Relaxed structures from a DFT study of interstitial Mo in HfO2 (P21/c)

They can include metastable forms and reference structures, such as a clean host or a free molecule. Learned potentials proposed many of the starting structures, and made any amorphous part.

A periodic cell (Hf48MoO96, charge +2, net moment 2 μB), relaxed in HSE06:
145
Lattice="-4.2489 10.3633 -5.2169 4.2489 10.3633 5.2169 11.0918 -5.1816 -5.2374" pbc="T T T"
Hf 7.71 5.363 -8.882
O 6.159 6.511 -7.92
O 6.641 3.843 -7.729
O 6.639 9.03 -7.686
O 8.492 0.88 -7.065
O 8.466 6.034 -7.011
O 3.364 6.058 -7.031
O 8.491 11.253 -7.035
Hf 5.074 4.975 -6.747
Hf 5.085 10.152 -6.726
Hf 7.346 2.378 -6.347
Hf 2.2 7.573 -6.322
Hf 7.309 7.558 -6.301
O 9.01 -1.71 -5.993
O 9.046 3.449 -6.028
O 3.92 3.456 -6.009
O 3.911 8.643 -6.024
O 9.032 8.645 -6.028
O -1.257 8.74 -5.989
O 5.792 1.258 -5.378
O 10.847 6.437 -5.355
O 10.856 11.621 -5.353
O 10.801 -3.97 -5.289
O 10.854 1.248 -5.334
O 0.627 6.415 -5.337
O 5.738 6.435 -5.323
O 0.625 11.631 -5.343
O 5.739 11.621 -5.335
O 6.276 3.935 -5.14
O 1.094 9.104 -5.121
O 6.22 9.102 -5.105
O 8.056 1.713 -4.434
O 2.948 6.91 -4.437
O 8.054 6.913 -4.416
O -2.149 12.03 -4.356
O 2.934 12.087 -4.429
O 8.057 12.075 -4.446
Hf 4.824 2.772 -4.224
Hf 9.715 -2.387 -4.081
Hf 9.761 2.8 -4.133
Hf -0.488 8.032 -4.136
Hf 4.672 7.991 -4.137
Hf 9.778 7.985 -4.149
Hf -0.441 13.184 -4.123
Hf 4.643 13.165 -4.136
Hf 9.759 13.163 -4.142
Hf 6.894 0.201 -3.705
Hf 11.98 0.219 -3.672
Hf 6.894 5.411 -3.702
Hf 11.96 5.372 -3.704
Hf 1.721 5.543 -3.682
Hf 1.762 10.579 -3.707
Hf 6.886 10.571 -3.724
Hf 11.979 10.584 -3.729
Hf 6.868 15.749 -3.696
O 8.579 -0.879 -3.391
O 3.464 4.221 -3.435
O 8.599 4.31 -3.42
O -1.669 9.464 -3.368
O 3.472 9.487 -3.425
O 8.604 9.483 -3.426
O 3.476 14.69 -3.424
O 8.578 14.661 -3.407
Mo 2.074 2.713 -3.241
O 5.337 1.328 -2.755
O 10.437 11.693 -2.756
O 10.418 1.338 -2.719
O 5.299 6.501 -2.727
O 10.428 6.51 -2.733
O 0.176 6.568 -2.715
O 0.194 11.704 -2.721
O 5.327 11.694 -2.746
O 5.303 16.882 -2.73
O 5.782 -1.323 -2.504
O 5.785 3.848 -2.526
O 10.908 3.854 -2.497
O 5.789 9.027 -2.509
O 10.914 9.026 -2.516
O 0.673 9.056 -2.499
O 0.684 14.221 -2.511
O 5.767 14.214 -2.444
O 0.69 3.952 -2.348
O 2.584 1.081 -1.923
O 12.768 6.097 -1.854
O 7.656 11.251 -1.873
O 7.621 0.872 -1.814
O 2.537 6.101 -1.847
O 7.623 6.054 -1.823
O 2.521 11.263 -1.838
O 2.518 16.459 -1.843
Hf 9.349 10.135 -1.554
Hf 4.188 15.369 -1.568
Hf 4.23 -0.195 -1.54
Hf -0.928 4.976 -1.47
Hf 4.239 4.973 -1.506
Hf 9.332 4.965 -1.527
Hf -0.898 10.148 -1.509
Hf 4.21 10.139 -1.549
Hf -0.896 15.33 -1.518
Hf 6.455 2.375 -1.101
Hf 11.542 2.375 -1.09
Hf 1.313 7.574 -1.079
Hf 6.447 7.55 -1.107
Hf 11.553 7.556 -1.098
Hf 1.297 12.728 -1.128
Hf 6.467 12.691 -1.147
Hf 1.318 17.933 -1.079
Hf 1.232 2.41 -0.842
O 8.162 3.461 -0.811
O 13.258 3.488 -0.808
O 3.016 8.667 -0.793
O 8.142 8.671 -0.802
O 3.067 13.839 -0.811
O 3.001 3.533 -0.738
O 4.865 6.428 -0.12
O 9.984 6.435 -0.128
O 4.925 11.584 -0.148
O 5.362 3.929 0.094
O 10.462 3.918 0.125
O 0.242 9.098 0.125
O 5.331 9.05 0.082
O 10.464 9.104 0.098
O 0.264 14.283 0.103
O 0.237 19.452 0.119
O 0.185 3.916 0.218
O 5.451 14.187 0.332
O 7.371 11.869 0.677
O 2.048 12.031 0.746
O 2.066 6.884 0.791
O 7.19 6.89 0.766
O 12.274 6.888 0.795
O 2.093 17.241 0.77
Hf 3.638 13.156 1.044
Hf 3.752 7.97 1.076
Hf 8.909 7.974 1.063
Hf 6.002 5.415 1.5
Hf 6.002 10.425 1.475
O 2.6 4.295 1.835
O 2.615 9.495 1.821
O 2.605 14.657 1.84
O 7.697 9.411 1.859
O 4.444 6.531 2.493
O 4.557 11.804 2.465
O 4.922 9.06 2.721
Hf 3.329 10.13 3.712

A periodic cell (Hf48MoO96, charge +3, net moment 1 μB), relaxed in HSE06:
145
Lattice="-4.2489 10.3633 -5.2169 4.2489 10.3633 5.2169 11.0918 -5.1816 -5.2374" pbc="T T T"
Hf 7.751 5.405 -8.923
O 6.18 6.521 -7.948
O 6.661 9.039 -7.753
O 6.686 3.861 -7.728
O 8.482 0.891 -7.018
O 3.356 6.016 -7.019
O 8.499 6.058 -7.033
O 8.472 11.252 -7.047
Hf 5.099 4.979 -6.774
Hf 5.082 10.149 -6.765
Hf 7.314 2.401 -6.316
Hf 2.189 7.544 -6.322
Hf 7.308 7.571 -6.333
O 3.927 3.419 -6.073
O 3.924 8.611 -6.07
O 9.022 -1.719 -6.033
O 9.131 3.46 -6.01
O -1.2 8.627 -6.027
O 9.025 8.654 -6.046
O 5.746 6.433 -5.357
O 10.844 -3.917 -5.335
O 5.75 1.261 -5.34
O 10.865 1.304 -5.34
O 0.625 6.412 -5.324
O 10.803 6.486 -5.298
O 0.614 11.6 -5.328
O 5.747 11.624 -5.346
O 10.847 11.632 -5.344
O 6.231 9.118 -5.163
O 6.206 3.92 -5.124
O 1.113 9.099 -5.128
O 8.029 1.762 -4.39
O 2.934 6.9 -4.43
O 8.012 6.943 -4.402
O -2.184 12.099 -4.416
O 2.925 12.069 -4.392
O 8.061 12.119 -4.439
Hf 4.675 7.941 -4.204
Hf -0.476 13.179 -4.153
Hf 4.652 13.154 -4.153
Hf 9.787 13.187 -4.155
Hf 9.768 -2.362 -4.142
Hf 4.643 2.781 -4.147
Hf 9.716 2.772 -4.133
Hf -0.46 7.98 -4.139
Hf 9.726 8.016 -4.144
Hf 6.931 10.585 -3.773
Hf 6.858 0.202 -3.689
Hf 11.988 0.225 -3.718
Hf 1.769 5.391 -3.711
Hf 6.871 5.385 -3.717
Hf 1.744 10.549 -3.748
Hf 11.971 10.598 -3.688
Hf 6.875 15.759 -3.698
Hf 11.739 5.448 -3.519
O 3.519 9.494 -3.455
O 8.639 9.568 -3.46
O 8.6 -0.835 -3.445
O 3.474 4.29 -3.445
O 8.624 4.35 -3.436
O -1.607 9.515 -3.412
O 3.484 14.656 -3.416
O 8.616 14.694 -3.446
O 5.271 1.321 -2.735
O 10.419 1.345 -2.735
O 0.193 6.507 -2.718
O 5.298 6.493 -2.741
O 0.23 11.717 -2.707
O 5.341 11.687 -2.737
O 10.421 11.73 -2.719
O 5.296 16.869 -2.711
O 10.297 6.587 -2.647
O 5.909 8.957 -2.599
O 5.776 -1.34 -2.515
O 5.784 3.815 -2.527
O 0.672 3.856 -2.508
O 10.865 3.858 -2.509
O 0.703 9.02 -2.529
O 10.908 9.052 -2.506
O 0.652 14.235 -2.511
O 5.787 14.199 -2.512
O 2.472 0.848 -1.813
O 7.59 0.851 -1.801
O 2.516 6.044 -1.829
O 7.566 5.976 -1.786
O 12.687 6.051 -1.791
O 2.503 11.207 -1.767
O 7.581 11.195 -1.81
O 2.499 16.392 -1.802
Hf 4.467 10.097 -1.727
Hf 4.235 4.947 -1.558
Hf 4.205 -0.223 -1.54
Hf -0.904 4.972 -1.515
Hf 9.275 4.96 -1.473
Hf -0.87 10.187 -1.546
Hf 9.335 10.16 -1.529
Hf 4.218 15.32 -1.528
Hf -0.927 15.362 -1.524
Hf 1.325 2.383 -1.087
Hf 6.419 2.357 -1.091
Hf 11.553 2.391 -1.094
Hf 1.312 7.509 -1.132
Hf 6.48 7.528 -1.102
Hf 6.49 12.773 -1.114
Hf 1.227 12.878 -1.093
Hf 1.341 17.91 -1.073
Hf 11.53 7.604 -1.042
O 13.28 3.476 -0.854
O 3.093 8.62 -0.88
O 3.052 3.45 -0.825
O 8.145 3.426 -0.808
O 8.194 8.602 -0.844
O 3.01 13.803 -0.794
O 4.874 6.418 -0.114
O 9.975 6.427 -0.083
O 0.553 9.268 0.039
Mo 2.557 10.363 -0.004
O 4.561 11.458 -0.048
O 5.359 3.913 0.098
O 10.459 3.921 0.1
O 0.24 3.952 0.098
O 5.403 9.059 0.051
O 10.459 9.112 0.11
O 5.34 14.241 0.094
O 0.24 14.309 0.105
O 0.251 19.489 0.102
O 2.104 6.923 0.785
O 7.18 6.891 0.8
O 12.282 6.934 0.824
O 7.074 12.085 0.764
O 2.061 17.277 0.816
O 2.021 12.106 0.871
Hf 3.886 7.849 1.084
Hf 8.898 7.974 1.086
Hf 3.802 13.218 1.123
Hf 6.041 5.365 1.515
Hf 5.983 10.539 1.537
O 2.615 4.334 1.793
O 2.611 9.519 1.758
O 7.707 9.487 1.787
O 2.597 14.682 1.82
O 4.462 6.491 2.502
O 4.411 11.707 2.52
O 4.884 9.01 2.698
Hf 3.369 10.178 3.739

A periodic cell (Hf48MoO96, charge +1, net moment 1 μB), relaxed in HSE06:
145
Lattice="-4.2489 10.3633 -5.2169 4.2489 10.3633 5.2169 11.0918 -5.1816 -5.2374" pbc="T T T"
Hf 7.752 5.4 -8.92
O 6.178 6.515 -7.95
O 6.661 9.032 -7.754
O 6.676 3.856 -7.728
O 8.484 11.249 -7.052
O 8.481 0.887 -7.022
O 3.351 6.016 -7.012
O 8.496 6.052 -7.032
Hf 5.087 4.966 -6.765
Hf 5.087 10.147 -6.772
Hf 7.32 2.394 -6.314
Hf 2.183 7.55 -6.319
Hf 7.316 7.567 -6.331
O 3.91 3.422 -6.061
O 3.929 8.604 -6.085
O 9.024 -1.718 -6.033
O 9.097 3.461 -6.024
O -1.209 8.638 -6.032
O 9.016 8.664 -6.043
O 5.746 6.428 -5.36
O 5.75 11.623 -5.36
O 10.847 11.635 -5.351
O 10.849 -3.916 -5.337
O 5.752 1.261 -5.34
O 10.858 1.282 -5.35
O 0.617 6.422 -5.328
O 10.748 6.476 -5.282
O 0.619 11.604 -5.327
O 6.229 9.117 -5.17
O 6.205 3.92 -5.124
O 1.108 9.097 -5.127
O 8.047 1.759 -4.402
O 2.932 6.899 -4.43
O 8.006 6.949 -4.401
O -2.175 12.088 -4.411
O 2.94 12.07 -4.439
O 8.06 12.104 -4.434
Hf 4.68 7.942 -4.202
Hf 9.773 -2.369 -4.144
Hf 4.637 2.787 -4.15
Hf 9.758 2.797 -4.15
Hf -0.465 7.987 -4.142
Hf 9.746 8.011 -4.143
Hf -0.457 13.168 -4.131
Hf 4.647 13.166 -4.149
Hf 9.781 13.182 -4.148
Hf 6.921 10.577 -3.765
Hf 6.87 0.215 -3.698
Hf 12.001 0.227 -3.724
Hf 1.765 5.39 -3.712
Hf 6.875 5.387 -3.715
Hf 1.771 10.566 -3.733
Hf 11.976 10.593 -3.703
Hf 6.869 15.761 -3.691
O 8.605 -0.835 -3.451
Hf 11.79 5.433 -3.521
O 3.528 9.49 -3.503
O 3.475 4.294 -3.441
O 8.62 4.347 -3.443
O -1.614 9.504 -3.404
O 8.633 9.557 -3.449
O 3.473 14.659 -3.411
O 8.605 14.688 -3.433
O 5.36 11.693 -2.762
O 5.281 1.326 -2.735
O 10.429 1.343 -2.748
O 0.195 6.518 -2.723
O 5.292 6.489 -2.744
O 0.222 11.685 -2.694
O 10.422 11.721 -2.724
O 5.296 16.876 -2.709
O 10.308 6.59 -2.637
O 5.897 8.954 -2.609
O 5.778 -1.333 -2.513
O 0.67 3.845 -2.502
O 5.783 3.824 -2.523
O 10.845 3.852 -2.485
O 0.71 9.031 -2.516
O 10.914 9.056 -2.502
O 0.664 14.201 -2.495
O 5.776 14.202 -2.498
O 2.617 11.289 -1.891
O 2.479 0.859 -1.821
O 7.601 0.857 -1.814
O 2.497 6.011 -1.824
O 7.572 5.988 -1.797
O 7.586 11.198 -1.803
O 2.491 16.404 -1.803
O 12.678 6.055 -1.744
Hf 4.415 10.111 -1.726
Hf 4.204 -0.219 -1.543
Hf -0.9 4.973 -1.514
Hf 4.229 4.952 -1.543
Hf 9.285 4.968 -1.482
Hf -0.856 10.181 -1.522
Hf 9.331 10.157 -1.531
Hf -0.893 15.343 -1.529
Hf 4.204 15.318 -1.522
Hf 1.329 2.376 -1.084
Hf 6.424 2.363 -1.098
Hf 11.558 2.379 -1.097
Hf 1.327 7.521 -1.131
Hf 6.46 7.533 -1.104
Hf 6.448 12.748 -1.097
Hf 1.322 17.921 -1.094
Hf 11.526 7.602 -1.044
Hf 1.288 12.758 -1.041
O 3.137 8.545 -0.944
O 3.057 3.443 -0.812
O 8.145 3.441 -0.812
O 13.266 3.474 -0.807
O 8.199 8.596 -0.845
O 3.019 13.817 -0.772
O 4.879 6.415 -0.116
O 9.977 6.427 -0.077
O 4.674 11.538 -0.094
O 5.457 9.068 0.036
Mo 2.557 10.364 -0.005
O 0.248 3.942 0.102
O 5.359 3.909 0.104
O 10.456 3.922 0.114
O 10.46 9.117 0.114
O 0.439 9.188 0.085
O 0.234 14.312 0.107
O 5.348 14.263 0.104
O 0.246 19.485 0.101
O 2.094 6.909 0.763
O 7.189 6.881 0.797
O 12.277 6.94 0.839
O 7.108 12.084 0.778
O 2.057 17.283 0.803
O 1.977 12.182 0.935
Hf 3.825 7.968 1.033
Hf 8.889 7.978 1.084
Hf 3.787 13.205 1.123
Hf 6.007 5.383 1.52
Hf 5.97 10.546 1.513
O 2.623 4.322 1.794
O 7.709 9.492 1.786
O 2.617 14.715 1.815
O 2.497 9.437 1.882
O 4.45 6.526 2.486
O 4.403 11.696 2.507
O 4.891 9.042 2.685
Hf 3.343 10.161 3.724

A periodic cell (Hf48MoO96), relaxed in HSE06:
145
Lattice="-4.2489 10.3633 -5.2169 4.2489 10.3633 5.2169 11.0918 -5.1816 -5.2374" pbc="T T T"
Hf 7.694 5.335 -8.888
O 6.15 6.517 -7.944
O 6.581 3.842 -7.707
O 6.658 9.024 -7.726
O 8.508 0.901 -7.07
O 8.488 6.028 -7.048
O 3.351 6.085 -7.043
O 8.465 11.234 -7.019
Hf 5.085 10.141 -6.75
Hf 5.06 4.978 -6.748
Hf 7.32 2.384 -6.331
Hf 7.322 7.54 -6.333
Hf 2.179 7.567 -6.315
O 9.03 8.637 -6.052
O 9.016 -1.715 -6.026
O 3.884 3.484 -6.036
O 8.997 3.495 -5.951
O 3.873 8.675 -6.004
O -1.316 8.861 -5.894
O 10.863 -3.932 -5.359
O 5.759 1.264 -5.393
O 10.86 6.433 -5.386
O 10.849 11.635 -5.356
O 10.853 1.246 -5.326
O 0.628 6.444 -5.335
O 5.737 6.439 -5.346
O 5.724 11.615 -5.335
O 6.209 3.927 -5.119
O 6.214 9.095 -5.126
O 0.998 9.172 -5.091
O 8.069 1.698 -4.454
Mo -0.728 10.481 -4.459
O 2.933 6.893 -4.436
O 8.054 6.89 -4.445
O -2.184 12.098 -4.369
O 2.94 12.072 -4.437
O 8.029 12.085 -4.431
Hf 4.657 2.805 -4.175
Hf 9.766 7.98 -4.165
Hf 9.775 -2.391 -4.15
Hf 9.768 2.815 -4.132
Hf -0.446 7.875 -4.08
Hf 4.663 7.973 -4.148
Hf 4.644 13.172 -4.135
Hf 9.734 13.166 -4.147
Hf -0.435 13.295 -4.148
Hf 6.911 0.209 -3.75
Hf 11.966 0.218 -3.694
Hf 1.784 5.377 -3.695
Hf 6.879 5.39 -3.712
Hf 11.984 5.399 -3.729
Hf 6.865 10.572 -3.716
Hf 11.987 10.571 -3.723
Hf 6.865 15.77 -3.714
Hf 1.816 10.56 -3.639
O 8.594 9.493 -3.451
O 8.605 -0.891 -3.418
O 3.479 4.284 -3.411
O 8.571 4.288 -3.392
O 3.49 9.437 -3.37
O 3.458 14.664 -3.398
O 8.565 14.682 -3.424
O -1.87 9.154 -3.225
O 5.358 1.337 -2.825
O 10.416 6.512 -2.756
O 0.165 11.734 -2.822
O 10.435 11.692 -2.764
O 10.412 1.333 -2.72
O 0.219 6.446 -2.688
O 5.313 6.51 -2.737
O 5.297 11.692 -2.728
O 5.297 16.883 -2.738
O 5.807 -1.347 -2.544
O 0.678 3.832 -2.493
O 5.79 3.846 -2.513
O 10.895 3.854 -2.505
O 5.803 9.028 -2.51
O 10.901 9.023 -2.527
O 0.683 14.248 -2.496
O 5.775 14.218 -2.505
O 0.732 8.941 -2.409
O 2.537 1.001 -1.95
O 2.562 16.521 -1.858
O 7.633 0.88 -1.847
O 2.54 6.061 -1.824
O 7.623 6.063 -1.836
O 12.724 6.059 -1.835
O 2.502 11.239 -1.778
O 7.624 11.245 -1.85
Hf 4.246 -0.143 -1.695
Hf -0.88 10.085 -1.553
Hf 9.339 10.154 -1.564
Hf -0.892 4.957 -1.511
Hf 4.244 4.976 -1.534
Hf 9.336 4.972 -1.537
Hf 4.233 10.128 -1.513
Hf 4.216 15.338 -1.536
Hf -0.9 15.352 -1.512
Hf 1.321 2.381 -1.098
Hf 6.474 2.383 -1.122
Hf 11.537 2.38 -1.096
Hf 6.452 7.56 -1.107
Hf 11.558 7.559 -1.115
Hf 6.436 12.734 -1.112
Hf 1.323 12.755 -1.088
Hf 1.329 17.952 -1.071
Hf 1.352 7.519 -1.049
O 3.018 3.519 -0.78
O 8.162 3.48 -0.795
O 13.245 3.468 -0.822
O 3.05 8.645 -0.774
O 8.167 8.653 -0.835
O 3.017 13.863 -0.791
O 4.875 1.375 -0.253
O 9.992 6.447 -0.137
O 4.878 6.466 -0.118
O 4.864 11.628 -0.122
O 0.244 3.917 0.121
O 10.459 3.93 0.106
O 5.379 3.984 0.095
O 0.239 9.096 0.136
O 5.36 9.112 0.094
O 10.474 9.112 0.074
O 0.238 14.291 0.104
O 5.348 14.288 0.108
O 0.192 19.45 0.12
O 7.216 6.884 0.747
O 7.21 12.05 0.726
O 2.113 17.158 0.715
O 2.081 6.895 0.841
O 12.299 6.896 0.775
O 2.057 12.098 0.793
Hf 8.914 7.987 1.048
Hf 3.792 7.997 1.095
Hf 3.777 13.177 1.087
Hf 6.025 5.442 1.518
Hf 5.982 10.602 1.489
O 2.606 4.349 1.824
O 7.673 9.44 1.766
O 2.608 9.5 1.806
O 2.602 14.649 1.836
O 4.454 6.533 2.506
O 4.415 11.698 2.487
O 4.919 9.054 2.718
Hf 3.341 10.149 3.696

A periodic cell (Hf48MoO96), relaxed in HSE06:
145
Lattice="-4.2489 10.3633 -5.2169 4.2489 10.3633 5.2169 11.0918 -5.1816 -5.2374" pbc="T T T"
Hf 7.745 5.397 -8.938
O 6.178 6.514 -7.99
O 6.657 9.023 -7.765
O 6.65 3.857 -7.735
O 8.487 11.241 -7.051
O 8.463 0.871 -7.015
O 8.478 6.046 -7.045
O 3.363 6.06 -7.044
Hf 5.082 4.975 -6.769
Hf 5.091 10.148 -6.791
Hf 7.272 2.376 -6.315
Hf 2.182 7.571 -6.324
Hf 7.321 7.566 -6.346
O 9.035 -1.73 -6.069
O 3.909 8.645 -6.058
O 9.027 8.644 -6.052
O 3.917 3.466 -6.036
O 8.978 3.454 -6.05
O -1.219 8.666 -6.01
O 10.872 -3.908 -5.406
O 10.869 1.265 -5.358
O 5.744 6.441 -5.376
O 5.749 11.618 -5.388
O 5.705 1.244 -5.335
O 10.798 6.444 -5.342
O 0.615 6.477 -5.333
O 0.599 11.616 -5.328
O 10.848 11.634 -5.34
O 6.23 9.114 -5.187
O 6.197 3.92 -5.116
O 1.104 9.125 -5.098
O 2.952 6.889 -4.457
O 8.009 1.711 -4.431
O 8.024 6.922 -4.427
O -2.164 12.093 -4.404
O 2.924 12.058 -4.39
O 8.057 12.092 -4.445
Hf 9.768 -2.367 -4.172
Hf 4.686 7.959 -4.205
Hf 4.651 13.167 -4.155
Hf 4.618 2.793 -4.138
Hf 9.72 2.778 -4.149
Hf -0.461 7.992 -4.128
Hf 9.769 7.985 -4.148
Hf -0.43 13.168 -4.105
Hf 9.769 13.178 -4.142
Hf 6.925 10.568 -3.78
Hf 6.846 0.205 -3.704
Hf 12.018 0.229 -3.728
Hf 1.775 5.433 -3.702
Hf 6.878 5.379 -3.725
Hf 11.829 5.355 -3.664
Hf 1.754 10.55 -3.681
Hf 11.973 10.598 -3.703
Hf 6.873 15.766 -3.714
O 8.583 -0.866 -3.451
O 8.635 9.521 -3.46
O 3.455 4.299 -3.399
O 8.585 4.31 -3.441
O 3.477 9.447 -3.434
O -1.621 9.509 -3.407
O 3.483 14.662 -3.411
O 8.585 14.676 -3.425
O 10.429 1.316 -2.766
O 5.295 6.488 -2.758
O 5.361 11.681 -2.82
O 5.274 1.327 -2.724
O 0.216 6.528 -2.708
O 10.316 6.556 -2.686
O 0.237 11.687 -2.692
O 10.411 11.71 -2.727
O 5.308 16.884 -2.727
O 5.887 8.955 -2.636
O 5.753 -1.323 -2.498
O 0.673 3.796 -2.498
O 5.773 3.825 -2.501
O 10.821 3.819 -2.485
O 0.691 9.039 -2.473
O 10.923 9.045 -2.516
O 0.683 14.194 -2.48
O 5.788 14.205 -2.517
O 2.408 0.889 -1.866
O 7.604 0.866 -1.822
O 7.591 5.976 -1.823
O 12.661 6 -1.781
O 2.542 6.116 -1.826
O 7.614 11.209 -1.843
O 2.527 16.432 -1.809
Hf 4.406 10.128 -1.701
O 2.572 11.224 -1.673
Hf 4.161 -0.202 -1.557
Hf -0.9 4.988 -1.519
Hf 4.237 4.976 -1.53
Hf 9.311 4.958 -1.51
Hf -0.907 10.132 -1.502
Hf 9.337 10.137 -1.541
Hf -0.887 15.34 -1.523
Hf 4.24 15.344 -1.538
Hf 1.37 2.411 -1.052
Hf 6.422 2.356 -1.087
Hf 11.549 2.375 -1.116
Hf 6.471 7.522 -1.138
Hf 11.544 7.555 -1.105
Hf 6.475 12.743 -1.124
Hf 1.327 17.915 -1.082
Hf 1.341 7.577 -1.049
Hf 1.305 12.752 -1.045
O 8.219 8.581 -0.865
O 8.141 3.435 -0.806
O 3.051 3.486 -0.774
O 13.255 3.46 -0.786
O 3.035 13.845 -0.807
O 3.051 8.796 -0.707
O 4.89 11.671 -0.241
O 4.892 6.427 -0.122
O 9.99 6.421 -0.103
O 5.562 9.031 -0.033
O 0.25 3.944 0.105
O 5.364 3.914 0.121
O 10.46 3.916 0.106
O 0.142 9.066 0.125
O 10.471 9.101 0.107
O 0.233 14.313 0.106
O 5.377 14.356 0.084
O 0.226 19.485 0.113
Mo 3.11 10.653 0.484
O 2.124 6.883 0.767
O 7.211 6.859 0.771
O 12.301 6.911 0.787
O 7.149 12.08 0.772
O 2.053 17.304 0.819
O 1.92 12.324 0.996
Hf 3.874 8.01 1.072
Hf 8.887 7.984 1.067
Hf 3.781 13.294 1.068
Hf 5.921 10.523 1.434
Hf 6.024 5.394 1.522
O 2.63 4.307 1.812
O 7.691 9.468 1.792
O 2.659 14.811 1.788
O 2.402 9.312 1.915
O 4.202 11.55 2.256
O 4.473 6.498 2.513
O 4.914 9.012 2.729
Hf 3.312 10.128 3.712

A periodic cell (Hf48MoO96, charge -1, net moment 1 μB), relaxed in HSE06:
145
Lattice="-4.2489 10.3633 -5.2169 4.2489 10.3633 5.2169 11.0918 -5.1816 -5.2374" pbc="T T T"
Hf 7.696 5.332 -8.886
O 6.154 6.514 -7.945
O 6.589 3.84 -7.708
O 6.664 9.017 -7.728
O 8.503 0.892 -7.061
O 8.488 6.02 -7.042
O 3.347 6.075 -7.034
O 8.456 11.22 -7.009
Hf 5.089 10.137 -6.752
Hf 5.062 4.974 -6.75
Hf 7.32 2.382 -6.328
Hf 7.323 7.537 -6.33
Hf 2.177 7.565 -6.313
O 9.034 8.628 -6.055
O 9.021 -1.726 -6.03
O 3.891 3.473 -6.045
O 9.004 3.485 -5.955
O 3.88 8.663 -6.013
O -1.311 8.854 -5.898
O 10.864 -3.933 -5.355
O 5.759 1.261 -5.391
O 10.846 6.428 -5.38
O 10.843 11.633 -5.351
O 10.851 1.241 -5.324
O 0.621 6.443 -5.332
O 5.732 6.435 -5.345
O 5.722 11.611 -5.333
O 6.212 3.927 -5.119
O 6.216 9.094 -5.126
O 1.001 9.173 -5.09
Mo -0.726 10.479 -4.458
O 8.063 1.705 -4.444
O 2.928 6.901 -4.43
O 8.048 6.898 -4.436
O -2.182 12.096 -4.365
O 2.934 12.079 -4.429
O 8.024 12.093 -4.423
Hf 4.656 2.805 -4.177
Hf 9.77 7.978 -4.165
Hf 9.776 -2.392 -4.147
Hf 9.77 2.814 -4.13
Hf -0.443 7.874 -4.079
Hf 4.666 7.97 -4.147
Hf 4.647 13.171 -4.132
Hf 9.736 13.164 -4.145
Hf -0.43 13.297 -4.146
Hf 6.906 0.208 -3.746
Hf 11.964 0.218 -3.687
Hf 1.781 5.378 -3.697
Hf 6.878 5.391 -3.712
Hf 11.98 5.399 -3.727
Hf 6.867 10.568 -3.716
Hf 11.986 10.571 -3.724
Hf 6.86 15.768 -3.71
Hf 1.819 10.557 -3.633
O 8.602 9.5 -3.455
O 8.612 -0.882 -3.426
O 3.482 4.291 -3.417
O 8.576 4.295 -3.399
O 3.503 9.446 -3.379
O 3.472 14.679 -3.41
O 8.574 14.691 -3.432
O -1.867 9.154 -3.224
O 5.35 1.339 -2.823
O 0.169 11.734 -2.824
O 10.435 11.69 -2.761
O 10.4 1.333 -2.715
O 0.214 6.443 -2.684
O 5.306 6.505 -2.736
O 10.406 6.509 -2.749
O 5.305 11.69 -2.731
O 5.296 16.887 -2.736
O 5.807 -1.348 -2.541
O 0.678 3.833 -2.49
O 5.787 3.845 -2.513
O 10.892 3.85 -2.502
O 5.814 9.027 -2.514
O 10.904 9.024 -2.525
O 0.698 14.244 -2.501
O 5.791 14.216 -2.51
O 0.745 8.939 -2.412
O 2.527 0.99 -1.942
O 7.623 0.865 -1.837
O 7.615 6.049 -1.828
O 12.714 6.047 -1.826
O 2.534 6.051 -1.819
O 2.504 11.23 -1.772
O 7.621 11.235 -1.841
O 2.55 16.507 -1.846
Hf 4.246 -0.142 -1.695
Hf -0.874 10.081 -1.552
Hf 9.339 10.151 -1.561
Hf -0.892 4.954 -1.507
Hf 4.244 4.974 -1.53
Hf 9.336 4.971 -1.534
Hf 4.237 10.124 -1.511
Hf -0.894 15.347 -1.514
Hf 4.22 15.333 -1.538
Hf 1.318 2.381 -1.098
Hf 6.474 2.381 -1.123
Hf 11.536 2.376 -1.096
Hf 6.449 7.558 -1.107
Hf 11.555 7.557 -1.114
Hf 6.432 12.731 -1.111
Hf 1.319 12.75 -1.085
Hf 1.326 17.948 -1.071
Hf 1.352 7.517 -1.045
O 3.021 3.51 -0.783
O 8.171 3.466 -0.803
O 13.251 3.457 -0.828
O 3.055 8.632 -0.779
O 8.174 8.64 -0.841
O 3.021 13.852 -0.799
O 4.874 1.374 -0.255
O 9.991 6.444 -0.134
O 4.878 6.462 -0.118
O 4.857 11.627 -0.121
O 0.248 3.915 0.122
O 10.464 3.928 0.104
O 5.388 3.979 0.09
O 0.242 9.094 0.137
O 5.368 9.109 0.095
O 10.481 9.111 0.075
O 0.24 14.293 0.106
O 5.35 14.288 0.109
O 0.192 19.45 0.122
O 7.201 12.061 0.735
O 2.108 17.166 0.723
O 2.078 6.899 0.849
O 7.209 6.894 0.757
O 12.294 6.903 0.783
O 2.05 12.104 0.8
Hf 8.913 7.988 1.048
Hf 3.793 7.998 1.096
Hf 3.777 13.176 1.084
Hf 6.02 5.441 1.523
Hf 5.975 10.603 1.49
O 2.612 4.355 1.819
O 2.61 9.507 1.801
O 7.678 9.451 1.758
O 2.604 14.654 1.833
O 4.442 6.537 2.511
O 4.402 11.699 2.493
O 4.916 9.053 2.723
Hf 3.34 10.149 3.696
